Relaxed structures from a DFT study of the etch step *MoCl + *Cl → MoCl2(g) (the Mo is an adatom, and takes Cl from the terrace) on Mo(110) with 3.6 Cl per nm² on its terrace

They can include metastable forms and reference structures, such as a clean host or a free molecule. Learned potentials proposed many of the starting structures, and made any amorphous part.

A slab (Cl5Mo65), relaxed in r2SCAN+rVV10 with the first 32 atoms held:
70
Lattice="10.8912 0 0 -3.6304 10.2683 0 0 0 22.5" pbc="T T F"
Mo 0.908 1.284 6
Mo 3.63 1.284 6
Mo 6.353 1.284 6
Mo 9.076 1.284 6
Mo 0 3.851 6
Mo 2.723 3.851 6
Mo 5.446 3.851 6
Mo 8.168 3.851 6
Mo -0.908 6.418 6
Mo 1.815 6.418 6
Mo 4.538 6.418 6
Mo 7.261 6.418 6
Mo -1.815 8.985 6
Mo 0.908 8.985 6
Mo 3.63 8.985 6
Mo 6.353 8.985 6
Mo 0 0 8.223
Mo 2.723 0 8.223
Mo 5.446 0 8.223
Mo 8.168 0 8.223
Mo -0.908 2.567 8.223
Mo 1.815 2.567 8.223
Mo 4.538 2.567 8.223
Mo 7.261 2.567 8.223
Mo -1.815 5.134 8.223
Mo 0.908 5.134 8.223
Mo 3.63 5.134 8.223
Mo 6.353 5.134 8.223
Mo -2.723 7.701 8.223
Mo 0 7.701 8.223
Mo 2.723 7.701 8.223
Mo 5.446 7.701 8.223
Mo 0.908 1.293 10.449
Mo 3.623 1.26 10.433
Mo 6.361 1.278 10.434
Mo 8.169 3.836 10.431
Mo 5.432 3.856 10.437
Mo 4.549 6.407 10.431
Mo 7.284 6.43 10.421
Mo 9.065 1.274 10.454
Mo -0.004 3.85 10.468
Mo 2.714 3.84 10.467
Mo -0.899 6.406 10.457
Mo 1.822 6.43 10.451
Mo -1.793 8.979 10.484
Mo 0.919 8.985 10.463
Mo 3.641 8.986 10.461
Mo 6.352 8.984 10.461
Mo 2.638 0.071 12.614
Mo 8.095 0.057 12.644
Mo 1.855 2.51 12.627
Mo 4.568 2.579 12.603
Mo 7.293 2.552 12.636
Mo 9.94 2.621 12.608
Mo 0.92 5.133 12.601
Mo 6.363 5.13 12.587
Mo 9.055 5.132 12.617
Mo 2.743 7.669 12.564
Mo 5.471 7.724 12.593
Mo 8.143 7.696 12.578
Mo -3.587 10.212 12.613
Mo 1.882 10.231 12.617
Mo 3.638 5.169 12.75
Mo 0.055 7.623 12.708
Mo 5.257 4.014 14.402
Cl 0.531 3.452 14.53
Cl 5.789 9.409 14.55
Cl 0.378 9.479 14.512
Cl -1.559 6.745 14.564
Cl 3.44 5.449 15.265

A slab (Cl5Mo65), relaxed in r2SCAN+rVV10 with the first 32 atoms held:
70
Lattice="10.8912 0 0 -3.6304 10.2683 0 0 0 22.5" pbc="T T F"
Mo 0.908 1.284 6
Mo 3.63 1.284 6
Mo 6.353 1.284 6
Mo 9.076 1.284 6
Mo 0 3.851 6
Mo 2.723 3.851 6
Mo 5.446 3.851 6
Mo 8.168 3.851 6
Mo -0.908 6.418 6
Mo 1.815 6.418 6
Mo 4.538 6.418 6
Mo 7.261 6.418 6
Mo -1.815 8.985 6
Mo 0.908 8.985 6
Mo 3.63 8.985 6
Mo 6.353 8.985 6
Mo 0 0 8.223
Mo 2.723 0 8.223
Mo 5.446 0 8.223
Mo 8.168 0 8.223
Mo -0.908 2.567 8.223
Mo 1.815 2.567 8.223
Mo 4.538 2.567 8.223
Mo 7.261 2.567 8.223
Mo -1.815 5.134 8.223
Mo 0.908 5.134 8.223
Mo 3.63 5.134 8.223
Mo 6.353 5.134 8.223
Mo -2.723 7.701 8.223
Mo 0 7.701 8.223
Mo 2.723 7.701 8.223
Mo 5.446 7.701 8.223
Mo 0.893 1.297 10.426
Mo 3.623 1.263 10.436
Mo 9.081 1.294 10.42
Mo 5.46 3.839 10.436
Mo -0.896 6.397 10.448
Mo 1.824 6.413 10.414
Mo 4.532 6.415 10.439
Mo 7.263 6.443 10.432
Mo 6.351 1.278 10.457
Mo 2.713 3.844 10.456
Mo 0 3.852 10.462
Mo 8.181 3.859 10.469
Mo -1.816 8.982 10.466
Mo 0.918 8.977 10.49
Mo 3.629 8.986 10.461
Mo 6.35 8.991 10.458
Mo 8.139 0 12.55
Mo 10.825 0.027 12.636
Mo 2.653 0.077 12.552
Mo -0.841 2.52 12.598
Mo 1.863 2.548 12.609
Mo 4.537 2.576 12.61
Mo 6.337 5.118 12.604
Mo 0.938 5.169 12.614
Mo 3.595 5.154 12.634
Mo 9.049 5.179 12.616
Mo -2.657 7.631 12.569
Mo 2.817 7.633 12.601
Mo 0.027 7.697 12.63
Mo 7.276 2.542 12.733
Mo 5.472 7.69 12.661
Mo 1.791 10.23 12.715
Mo 5.637 3.704 14.415
Cl -0.471 4.215 14.503
Cl 7.037 8.588 14.541
Cl 3.336 9.226 14.532
Cl 0.067 9.36 14.552
Cl 7.518 2.404 15.268

A slab (Cl5Mo65), relaxed in r2SCAN+rVV10 with the first 32 atoms held:
70
Lattice="10.8912 0 0 -3.6304 10.2683 0 0 0 22.5" pbc="T T F"
Mo 0.908 1.284 6
Mo 3.63 1.284 6
Mo 6.353 1.284 6
Mo 9.076 1.284 6
Mo 0 3.851 6
Mo 2.723 3.851 6
Mo 5.446 3.851 6
Mo 8.168 3.851 6
Mo -0.908 6.418 6
Mo 1.815 6.418 6
Mo 4.538 6.418 6
Mo 7.261 6.418 6
Mo -1.815 8.985 6
Mo 0.908 8.985 6
Mo 3.63 8.985 6
Mo 6.353 8.985 6
Mo 0 0 8.223
Mo 2.723 0 8.223
Mo 5.446 0 8.223
Mo 8.168 0 8.223
Mo -0.908 2.567 8.223
Mo 1.815 2.567 8.223
Mo 4.538 2.567 8.223
Mo 7.261 2.567 8.223
Mo -1.815 5.134 8.223
Mo 0.908 5.134 8.223
Mo 3.63 5.134 8.223
Mo 6.353 5.134 8.223
Mo -2.723 7.701 8.223
Mo 0 7.701 8.223
Mo 2.723 7.701 8.223
Mo 5.446 7.701 8.223
Mo 0.908 1.29 10.44
Mo 3.61 1.265 10.432
Mo 6.353 1.283 10.436
Mo 5.458 3.84 10.433
Mo 8.163 3.841 10.434
Mo 1.815 6.438 10.443
Mo 4.544 6.41 10.428
Mo 7.27 6.445 10.427
Mo 9.058 1.283 10.463
Mo -0.001 3.843 10.465
Mo 2.707 3.844 10.463
Mo -0.894 6.405 10.466
Mo -1.788 8.975 10.486
Mo 0.918 8.989 10.465
Mo 3.652 8.983 10.46
Mo 6.354 8.99 10.461
Mo 8.092 0.021 12.611
Mo 2.628 0.074 12.614
Mo 1.859 2.526 12.645
Mo -0.886 2.639 12.582
Mo 4.553 2.587 12.593
Mo 0.99 5.132 12.648
Mo 6.345 5.136 12.591
Mo -1.817 5.153 12.569
Mo 3.629 5.171 12.631
Mo 2.767 7.63 12.573
Mo 8.142 7.695 12.58
Mo -3.581 10.213 12.609
Mo 1.871 10.2 12.587
Mo 7.29 2.555 12.746
Mo 0.067 7.636 12.728
Mo 5.438 7.696 12.654
Mo 5.62 3.737 14.4
Cl 5.809 9.423 14.54
Cl 0.373 9.495 14.512
Cl 0.559 3.476 14.566
Cl -1.541 6.726 14.551
Cl 7.526 2.462 15.276

A slab (Cl3Mo64), relaxed in r2SCAN+rVV10 with the first 32 atoms held:
67
Lattice="10.8912 0 0 -3.6304 10.2683 0 0 0 22.5" pbc="T T F"
Mo 0.908 1.284 6
Mo 3.63 1.284 6
Mo 6.353 1.284 6
Mo 9.076 1.284 6
Mo 0 3.851 6
Mo 2.723 3.851 6
Mo 5.446 3.851 6
Mo 8.168 3.851 6
Mo -0.908 6.418 6
Mo 1.815 6.418 6
Mo 4.538 6.418 6
Mo 7.261 6.418 6
Mo -1.815 8.985 6
Mo 0.908 8.985 6
Mo 3.63 8.985 6
Mo 6.353 8.985 6
Mo 0 0 8.223
Mo 2.723 0 8.223
Mo 5.446 0 8.223
Mo 8.168 0 8.223
Mo -0.908 2.567 8.223
Mo 1.815 2.567 8.223
Mo 4.538 2.567 8.223
Mo 7.261 2.567 8.223
Mo -1.815 5.134 8.223
Mo 0.908 5.134 8.223
Mo 3.63 5.134 8.223
Mo 6.353 5.134 8.223
Mo -2.723 7.701 8.223
Mo 0 7.701 8.223
Mo 2.723 7.701 8.223
Mo 5.446 7.701 8.223
Mo 0.92 1.299 10.449
Mo 3.629 1.3 10.434
Mo 9.061 1.273 10.445
Mo 5.443 3.845 10.449
Mo 1.815 6.436 10.438
Mo 4.536 6.401 10.443
Mo 7.239 6.408 10.43
Mo 6.354 1.28 10.451
Mo 0.005 3.849 10.463
Mo 8.169 3.847 10.451
Mo 2.713 3.857 10.471
Mo -0.907 6.425 10.465
Mo -1.813 8.988 10.459
Mo 0.898 8.99 10.461
Mo 3.64 8.978 10.465
Mo 6.355 8.981 10.466
Mo 2.658 0.017 12.626
Mo 8.101 0.046 12.634
Mo 10.841 0.008 12.573
Mo 1.888 2.497 12.631
Mo 4.535 2.575 12.579
Mo 7.286 2.574 12.586
Mo 9.964 2.61 12.604
Mo 3.65 5.138 12.572
Mo 0.878 5.163 12.625
Mo 6.345 5.157 12.586
Mo 9.003 5.167 12.572
Mo 0.074 7.637 12.641
Mo -2.675 7.668 12.62
Mo 2.711 7.706 12.57
Mo 5.489 7.697 12.622
Mo 1.83 10.266 12.566
Cl 0.566 3.444 14.521
Cl -1.236 8.591 14.541
Cl 5.788 9.39 14.542

A slab (Cl3Mo64), relaxed in r2SCAN+rVV10 with the first 32 atoms held:
67
Lattice="10.8912 0 0 -3.6304 10.2683 0 0 0 22.5" pbc="T T F"
Mo 0.908 1.284 6
Mo 3.63 1.284 6
Mo 6.353 1.284 6
Mo 9.076 1.284 6
Mo 0 3.851 6
Mo 2.723 3.851 6
Mo 5.446 3.851 6
Mo 8.168 3.851 6
Mo -0.908 6.418 6
Mo 1.815 6.418 6
Mo 4.538 6.418 6
Mo 7.261 6.418 6
Mo -1.815 8.985 6
Mo 0.908 8.985 6
Mo 3.63 8.985 6
Mo 6.353 8.985 6
Mo 0 0 8.223
Mo 2.723 0 8.223
Mo 5.446 0 8.223
Mo 8.168 0 8.223
Mo -0.908 2.567 8.223
Mo 1.815 2.567 8.223
Mo 4.538 2.567 8.223
Mo 7.261 2.567 8.223
Mo -1.815 5.134 8.223
Mo 0.908 5.134 8.223
Mo 3.63 5.134 8.223
Mo 6.353 5.134 8.223
Mo -2.723 7.701 8.223
Mo 0 7.701 8.223
Mo 2.723 7.701 8.223
Mo 5.446 7.701 8.223
Mo 0.921 1.274 10.419
Mo 6.371 1.288 10.428
Mo 8.168 3.851 10.444
Mo -0.906 6.399 10.428
Mo 4.555 6.406 10.416
Mo 3.631 1.275 10.467
Mo 9.083 1.277 10.471
Mo 0.009 3.846 10.471
Mo 2.717 3.851 10.461
Mo 5.442 3.853 10.457
Mo 1.818 6.412 10.472
Mo 7.257 6.421 10.456
Mo -1.807 8.986 10.466
Mo 0.903 8.988 10.457
Mo 3.637 8.984 10.472
Mo 6.351 8.99 10.461
Mo 8.086 0.039 12.636
Mo 2.628 0.067 12.636
Mo 1.855 2.549 12.615
Mo 4.608 2.541 12.561
Mo 7.274 2.563 12.584
Mo 9.974 2.574 12.565
Mo -1.808 5.122 12.584
Mo 3.654 5.108 12.619
Mo 6.337 5.145 12.585
Mo 0.843 5.198 12.637
Mo -2.675 7.643 12.561
Mo 0.038 7.679 12.627
Mo 2.785 7.657 12.554
Mo 5.477 7.687 12.62
Mo -3.6 10.237 12.614
Mo 1.847 10.24 12.627
Cl 2.158 4.254 14.533
Cl 0.338 9.388 14.519
Cl 5.784 9.383 14.533

A slab (Cl3Mo64), relaxed in r2SCAN+rVV10 with the first 32 atoms held:
67
Lattice="10.8912 0 0 -3.6304 10.2683 0 0 0 22.5" pbc="T T F"
Mo 0.908 1.284 6
Mo 3.63 1.284 6
Mo 6.353 1.284 6
Mo 9.076 1.284 6
Mo 0 3.851 6
Mo 2.723 3.851 6
Mo 5.446 3.851 6
Mo 8.168 3.851 6
Mo -0.908 6.418 6
Mo 1.815 6.418 6
Mo 4.538 6.418 6
Mo 7.261 6.418 6
Mo -1.815 8.985 6
Mo 0.908 8.985 6
Mo 3.63 8.985 6
Mo 6.353 8.985 6
Mo 0 0 8.223
Mo 2.723 0 8.223
Mo 5.446 0 8.223
Mo 8.168 0 8.223
Mo -0.908 2.567 8.223
Mo 1.815 2.567 8.223
Mo 4.538 2.567 8.223
Mo 7.261 2.567 8.223
Mo -1.815 5.134 8.223
Mo 0.908 5.134 8.223
Mo 3.63 5.134 8.223
Mo 6.353 5.134 8.223
Mo -2.723 7.701 8.223
Mo 0 7.701 8.223
Mo 2.723 7.701 8.223
Mo 5.446 7.701 8.223
Mo 5.459 3.84 10.418
Mo 0.002 3.868 10.425
Mo 1.813 6.419 10.442
Mo -1.803 8.975 10.41
Mo 3.614 8.977 10.425
Mo 0.909 1.284 10.478
Mo 3.627 1.283 10.463
Mo 6.357 1.282 10.458
Mo 9.079 1.282 10.458
Mo 2.73 3.847 10.471
Mo 8.171 3.849 10.458
Mo -0.913 6.424 10.454
Mo 4.544 6.412 10.472
Mo 7.26 6.421 10.462
Mo 0.9 8.988 10.453
Mo 6.352 8.984 10.477
Mo 8.156 0.012 12.635
Mo 4.561 2.546 12.621
Mo 1.762 2.627 12.605
Mo 7.171 2.63 12.591
Mo 9.967 2.575 12.635
Mo -1.747 5.064 12.58
Mo 0.914 5.133 12.587
Mo 3.611 5.147 12.567
Mo 6.38 5.118 12.622
Mo -2.706 7.684 12.623
Mo -0.03 7.723 12.579
Mo 2.726 7.695 12.587
Mo 5.372 7.73 12.605
Mo -3.553 10.214 12.583
Mo 1.904 10.227 12.58
Mo -0.886 10.257 12.623
Cl 9.66 0.87 14.511
Cl 3.054 1.689 14.525
Cl 6.688 6.824 14.525

A slab (Cl5Mo65), relaxed in r2SCAN+rVV10 with the first 32 atoms held:
70
Lattice="10.8912 0 0 -3.6304 10.2683 0 0 0 22.5" pbc="T T F"
Mo 0.908 1.284 6
Mo 3.63 1.284 6
Mo 6.353 1.284 6
Mo 9.076 1.284 6
Mo 0 3.851 6
Mo 2.723 3.851 6
Mo 5.446 3.851 6
Mo 8.168 3.851 6
Mo -0.908 6.418 6
Mo 1.815 6.418 6
Mo 4.538 6.418 6
Mo 7.261 6.418 6
Mo -1.815 8.985 6
Mo 0.908 8.985 6
Mo 3.63 8.985 6
Mo 6.353 8.985 6
Mo 0 0 8.223
Mo 2.723 0 8.223
Mo 5.446 0 8.223
Mo 8.168 0 8.223
Mo -0.908 2.567 8.223
Mo 1.815 2.567 8.223
Mo 4.538 2.567 8.223
Mo 7.261 2.567 8.223
Mo -1.815 5.134 8.223
Mo 0.908 5.134 8.223
Mo 3.63 5.134 8.223
Mo 6.353 5.134 8.223
Mo -2.723 7.701 8.223
Mo 0 7.701 8.223
Mo 2.723 7.701 8.223
Mo 5.446 7.701 8.223
Mo 2.727 3.835 10.393
Mo 8.177 3.845 10.42
Mo 4.539 6.417 10.444
Mo 0.927 8.971 10.417
Mo 6.37 8.986 10.393
Mo 0.901 1.288 10.46
Mo 3.636 1.281 10.471
Mo 6.35 1.287 10.46
Mo 9.078 1.284 10.472
Mo 0 3.848 10.471
Mo 5.442 3.844 10.476
Mo -0.912 6.419 10.46
Mo 1.82 6.41 10.464
Mo 7.266 6.423 10.476
Mo -1.811 8.98 10.47
Mo 3.639 8.982 10.464
Mo 7.285 2.53 12.624
Mo 1.86 2.554 12.606
Mo 4.456 2.586 12.632
Mo 9.885 2.637 12.638
Mo -1.771 5.123 12.625
Mo 0.961 5.101 12.572
Mo 3.631 5.134 12.629
Mo 0.018 7.674 12.61
Mo 5.446 7.701 12.629
Mo 8.123 7.773 12.632
Mo -3.603 10.23 12.605
Mo -0.85 10.228 12.561
Mo 4.587 10.229 12.572
Mo 1.845 10.261 12.609
Mo 6.429 5.08 12.66
Mo 2.64 7.759 12.696
Cl 0.366 1.666 14.497
Cl 5.796 1.655 14.536
Mo 4.545 6.413 14.52
Cl -1.444 6.82 14.535
Cl 6.399 5.104 15.199
Cl 2.694 7.724 15.229

A slab (Cl5Mo65), relaxed in r2SCAN+rVV10 with the first 32 atoms held:
70
Lattice="10.8912 0 0 -3.6304 10.2683 0 0 0 22.5" pbc="T T F"
Mo 0.908 1.284 6
Mo 3.63 1.284 6
Mo 6.353 1.284 6
Mo 9.076 1.284 6
Mo 0 3.851 6
Mo 2.723 3.851 6
Mo 5.446 3.851 6
Mo 8.168 3.851 6
Mo -0.908 6.418 6
Mo 1.815 6.418 6
Mo 4.538 6.418 6
Mo 7.261 6.418 6
Mo -1.815 8.985 6
Mo 0.908 8.985 6
Mo 3.63 8.985 6
Mo 6.353 8.985 6
Mo 0 0 8.223
Mo 2.723 0 8.223
Mo 5.446 0 8.223
Mo 8.168 0 8.223
Mo -0.908 2.567 8.223
Mo 1.815 2.567 8.223
Mo 4.538 2.567 8.223
Mo 7.261 2.567 8.223
Mo -1.815 5.134 8.223
Mo 0.908 5.134 8.223
Mo 3.63 5.134 8.223
Mo 6.353 5.134 8.223
Mo -2.723 7.701 8.223
Mo 0 7.701 8.223
Mo 2.723 7.701 8.223
Mo 5.446 7.701 8.223
Mo 2.71 3.828 10.418
Mo -0.009 3.87 10.448
Mo 8.18 3.85 10.424
Mo 4.538 6.418 10.444
Mo 0.928 8.973 10.424
Mo 3.623 8.973 10.443
Mo 6.366 9.011 10.419
Mo 0.893 1.291 10.461
Mo 3.639 1.275 10.462
Mo 6.35 1.28 10.466
Mo 9.069 1.288 10.468
Mo 5.438 3.846 10.469
Mo -0.907 6.425 10.467
Mo 1.82 6.408 10.462
Mo 7.27 6.424 10.473
Mo -1.809 8.982 10.462
Mo 2.701 0.024 12.568
Mo 5.495 -0.001 12.606
Mo 1.834 2.56 12.558
Mo 4.474 2.58 12.634
Mo 7.209 2.588 12.611
Mo 9.905 2.612 12.635
Mo -1.767 5.101 12.627
Mo 0.956 5.083 12.59
Mo 3.625 5.143 12.63
Mo 0.026 7.683 12.597
Mo 5.435 7.693 12.62
Mo 8.118 7.765 12.628
Mo -3.556 10.216 12.627
Mo 4.581 10.261 12.589
Mo 6.414 5.089 12.665
Mo 2.643 7.759 12.69
Cl 9.655 0.892 14.535
Mo 4.537 6.411 14.529
Cl -1.437 6.803 14.521
Cl 5.786 1.648 14.554
Cl 6.401 5.117 15.206
Cl 2.693 7.733 15.228

A slab (Cl5Mo65), relaxed in r2SCAN+rVV10 with the first 32 atoms held:
70
Lattice="10.8912 0 0 -3.6304 10.2683 0 0 0 22.5" pbc="T T F"
Mo 0.908 1.284 6
Mo 3.63 1.284 6
Mo 6.353 1.284 6
Mo 9.076 1.284 6
Mo 0 3.851 6
Mo 2.723 3.851 6
Mo 5.446 3.851 6
Mo 8.168 3.851 6
Mo -0.908 6.418 6
Mo 1.815 6.418 6
Mo 4.538 6.418 6
Mo 7.261 6.418 6
Mo -1.815 8.985 6
Mo 0.908 8.985 6
Mo 3.63 8.985 6
Mo 6.353 8.985 6
Mo 0 0 8.223
Mo 2.723 0 8.223
Mo 5.446 0 8.223
Mo 8.168 0 8.223
Mo -0.908 2.567 8.223
Mo 1.815 2.567 8.223
Mo 4.538 2.567 8.223
Mo 7.261 2.567 8.223
Mo -1.815 5.134 8.223
Mo 0.908 5.134 8.223
Mo 3.63 5.134 8.223
Mo 6.353 5.134 8.223
Mo -2.723 7.701 8.223
Mo 0 7.701 8.223
Mo 2.723 7.701 8.223
Mo 5.446 7.701 8.223
Mo -0.012 3.834 10.415
Mo 5.441 3.855 10.42
Mo 1.813 6.417 10.442
Mo -1.808 8.979 10.429
Mo 0.902 8.975 10.439
Mo 3.646 9.015 10.421
Mo 0.92 1.275 10.462
Mo 3.63 1.281 10.466
Mo 6.352 1.29 10.466
Mo 9.07 1.293 10.46
Mo 2.717 3.847 10.47
Mo 8.157 3.874 10.457
Mo -0.912 6.409 10.477
Mo 4.537 6.424 10.455
Mo 7.265 6.418 10.466
Mo 6.354 8.987 10.457
Mo -0.895 2.571 12.553
Mo 1.739 2.584 12.628
Mo 4.503 2.588 12.604
Mo 7.196 2.557 12.61
Mo -1.772 5.077 12.623
Mo 0.906 5.139 12.632
Mo 6.339 5.145 12.606
Mo 2.715 7.694 12.617
Mo 5.392 7.746 12.587
Mo 8.133 7.722 12.606
Mo 4.599 10.237 12.631
Mo -0.848 10.262 12.615
Mo 1.852 10.263 12.589
Mo 7.248 10.251 12.576
Mo 3.716 5.115 12.68
Mo -0.041 7.776 12.672
Cl 3.06 1.663 14.547
Cl 7.784 6.032 14.527
Mo 1.808 6.408 14.53
Cl 6.915 0.878 14.555
Cl 3.697 5.147 15.218
Cl -0.019 7.758 15.209
